Relaxed surfaces of Rb2NpO4 (I4/mmm)

Miller indices refer to the conventional cell with roughly a = 4.3 Å, c = 13.9 Å. A slab's termination, or an adsorbate's site, needn't be the most stable one. Unless it was free, the lattice is the bulk crystal's, which may come from another functional.

A (001) slab (4 Np, 16 O and 8 Rb atoms), relaxed in r2SCAN:
28
Lattice="6.1279 0 0 0 6.1279 0 0 0 27.0665" pbc="T T F"
Rb 0 0 7.978
Rb 3.064 3.064 7.978
O 3.064 0 8.167
O 0 3.064 8.167
Np 3.064 0 10.063
O 1.532 1.532 10.057
O 4.596 1.532 10.057
Np 0 3.064 10.063
O 1.532 4.596 10.057
O 4.596 4.596 10.057
O 3.064 0 11.969
O 0 3.064 11.969
Rb 0 0 12.181
Rb 3.064 3.064 12.181
Rb 3.064 0 14.885
Rb 0 3.064 14.885
O 0 0 15.097
O 3.064 3.064 15.097
Np 0 0 17.004
O 1.532 1.532 17.01
O 4.596 1.532 17.01
Np 3.064 3.064 17.004
O 1.532 4.596 17.01
O 4.596 4.596 17.01
O 0 0 18.9
O 3.064 3.064 18.9
Rb 3.064 0 19.088
Rb 0 3.064 19.088

A (100) slab (10 Np, 40 O and 20 Rb atoms, net moment 0.4 μB), relaxed in r2SCAN:
70
Lattice="8.6662 0 0 0 13.8787 0 0 0 24.5662" pbc="T T F"
Np 0 0 7.992
O 2.193 0 7.958
Np 4.333 0 7.989
O 6.473 0 7.958
O 0 1.844 7.966
O 4.333 1.845 7.969
Rb 0 4.938 8.039
Rb 4.333 4.937 8.038
Rb 0 8.941 8.039
Rb 4.333 8.942 8.038
O 0 12.035 7.966
O 4.333 12.033 7.969
O 2.166 6.939 8.107
O 6.5 6.939 8.107
O 0 0 10.094
O 4.333 0 10.101
Rb 2.17 2.164 10.124
Rb 6.497 2.164 10.124
O 2.167 4.978 10.109
O 6.5 4.978 10.109
O 0 6.939 10.116
Np 2.167 6.939 10.113
O 4.333 6.939 10.116
Np 6.5 6.939 10.113
O 2.167 8.901 10.109
O 6.5 8.901 10.109
Rb 2.17 11.715 10.124
Rb 6.497 11.715 10.124
Np 0 0 12.283
O 2.163 0 12.283
Np 4.333 0 12.283
O 6.503 0 12.283
O 0 1.887 12.283
O 4.333 1.888 12.283
Rb 0 4.867 12.283
Rb 4.333 4.868 12.283
O 2.167 6.939 12.283
O 6.5 6.939 12.283
Rb 0 9.012 12.283
Rb 4.333 9.011 12.283
O 0 11.992 12.283
O 4.333 11.991 12.283
Rb 2.17 2.164 14.442
Rb 6.497 2.164 14.442
Rb 2.17 11.715 14.442
Rb 6.497 11.715 14.442
O 0 0 14.472
O 4.333 0 14.465
O 2.167 4.978 14.457
O 6.5 4.978 14.457
O 0 6.939 14.45
Np 2.167 6.939 14.453
O 4.333 6.939 14.451
Np 6.5 6.939 14.453
O 2.167 8.901 14.457
O 6.5 8.901 14.457
Rb 0 4.938 16.527
Rb 4.333 4.937 16.528
O 2.166 6.939 16.459
O 6.5 6.939 16.459
Rb 0 8.941 16.527
Rb 4.333 8.942 16.528
Np 0 0 16.574
O 2.193 0 16.608
Np 4.333 0 16.577
O 6.473 0 16.608
O 0 1.844 16.6
O 4.333 1.845 16.597
O 0 12.035 16.6
O 4.333 12.033 16.597

A (110) slab (4 Np, 16 O and 8 Rb atoms), relaxed in r2SCAN:
28
Lattice="6.1279 0 0 -3.064 6.9393 0 0 0 28.1558" pbc="T T F"
O 4.579 0 8.352
Np 6.076 0 9.523
O 0.01 1.92 9.534
Rb 3.127 2.173 9.459
Rb 0.064 4.766 9.459
O 3.074 5.019 9.534
O 1.587 0 10.781
O 4.64 0 11.234
Np 3.041 0 12.546
O 3.04 1.909 12.54
O -0.024 5.03 12.54
Rb -0.017 2.138 12.556
Rb 3.047 4.802 12.556
O 1.462 0 13.918
O 4.526 0 14.238
Np 6.105 0 15.611
O -0.024 1.909 15.616
Rb 3.047 2.138 15.6
Rb -0.017 4.801 15.6
O 3.04 5.03 15.616
O 1.576 0 16.922
O 4.651 0 17.375
Np 3.012 0 18.633
O 3.074 1.92 18.622
O 0.01 5.019 18.622
Rb 0.063 2.173 18.697
Rb 3.127 4.766 18.697
O 1.515 0 19.804

A (112) slab (4 Np, 16 O and 8 Rb atoms), relaxed in r2SCAN:
28
Lattice="6.1279 0 0 0 7.5857 0 0 0 27.1116" pbc="T T F"
O 4.653 0.708 8.355
Rb 6.028 3.152 8.486
O 3.066 2.915 8.613
Np 3.122 1.202 9.401
O 3.054 7.066 10.225
Rb 6.072 6.872 10.33
O 1.458 1.75 10.544
O 4.559 1.924 10.961
Rb 3.062 4.417 11.226
O 0.011 4.213 11.358
Np 0.024 2.473 12.162
O 0.035 0.727 12.94
Rb 3.083 0.53 13.044
O 1.608 3.04 13.402
O 4.672 3.148 13.71
Rb 0.019 5.658 14.068
O 3.099 5.461 14.172
Np 3.087 3.715 14.95
O 3.076 1.976 15.754
Rb 6.126 1.771 15.886
O 1.495 4.264 16.151
O 4.521 4.438 16.568
Rb 3.008 6.901 16.781
O 6.118 6.708 16.887
Np 0.058 4.986 17.711
O 0.001 3.273 18.499
Rb 2.964 3.037 18.626
O 1.589 5.479 18.756

A (116) slab (6 Np, 24 O and 12 Rb atoms), relaxed in r2SCAN:
42
Lattice="6.1279 0 0 0 11.5172 0 0 0 28.5042" pbc="T T F"
Rb 0.1 8.788 7.979
O 3.073 8.603 8.159
O 1.489 6.493 8.906
Np 3.013 7.405 9.63
Rb 3.061 11.108 9.82
O 6.114 10.953 10.015
O 4.668 8.412 10.421
O 1.588 8.74 10.683
O 3.079 6.228 11.14
Rb 0.073 6.113 11.354
Np 6.116 9.786 11.516
Rb 6.119 1.936 11.643
O 3.044 1.796 11.831
O 4.536 10.899 12.379
O 1.468 11.064 12.525
O 6.106 8.599 13.011
Rb 3.055 8.495 13.189
Np 3.048 0.692 13.365
Rb 3.062 4.408 13.38
O 6.124 4.291 13.588
O 4.618 1.868 14.198
O 1.554 1.997 14.305
O 3.06 11.091 14.915
Np 6.112 3.173 15.139
Rb 6.126 10.974 15.124
Rb 6.118 6.888 15.315
O 3.042 6.783 15.493
O 4.532 4.319 15.978
O 1.472 4.483 16.124
O 6.108 2.069 16.672
Rb 3.055 1.929 16.86
Np 3.052 5.596 16.987
Rb 3.137 9.269 17.15
O 0.015 9.154 17.364
O 4.652 6.642 17.82
O 1.604 6.97 18.082
O 3.05 4.429 18.488
Rb 6.124 4.274 18.683
Np 6.077 7.977 18.874
O 4.553 8.889 19.598
O 0.009 6.778 20.344
Rb 3.164 6.594 20.524
